Relaxed crystal structures

CsTiTe2 (R-3m), relaxed in r2SCAN:
{"group": "R-3m", "cell": {"a": 4.249, "c": 26.299}, "sites": [["Cs", "3a", 0, 0, 0], ["Ti", "3b", 0, 0, 0.5], ["Te", "6c", 0, 0, 0.2248]]}

RbTiTe2 (R-3m), relaxed in r2SCAN:
{"group": "R-3m", "cell": {"a": 4.2, "c": 25.286}, "sites": [["Rb", "3a", 0, 0, 0], ["Ti", "3b", 0, 0, 0.5], ["Te", "6c", 0, 0, 0.2281]]}

RbTiTe2 (C2/c), relaxed in r2SCAN:
{"group": "C2/c", "cell": {"a": 8.164, "b": 13.279, "c": 6.424, "beta": 114.09}, "sites": [["Rb", "4e", 0, 0.1412, 0.25], ["Ti", "4e", 0, 0.5029, 0.25], ["Te", "8f", 0.2055, 0.3879, 0.1125]]}

RbTiTe2 (C2/m), relaxed in r2SCAN:
{"group": "C2/m", "cell": {"a": 15.838, "b": 6.397, "c": 7.812, "beta": 123.66}, "sites": [["Rb", "4i", 0.3117, 0, 0.3596], ["Ti", "4g", 0, 0.2489, 0], ["Te", "4i", 0.0575, 0, 0.3206], ["Te", "4i", 0.6533, 0, 0.0802]]}

Co2TiIn (P4/mmm), relaxed in r2SCAN:
{"group": "P4/mmm", "cell": {"a": 3.037, "c": 6.178}, "sites": [["Co", "2h", 0.5, 0.5, 0.2211], ["Ti", "1a", 0, 0, 0], ["In", "1b", 0, 0, 0.5]]}
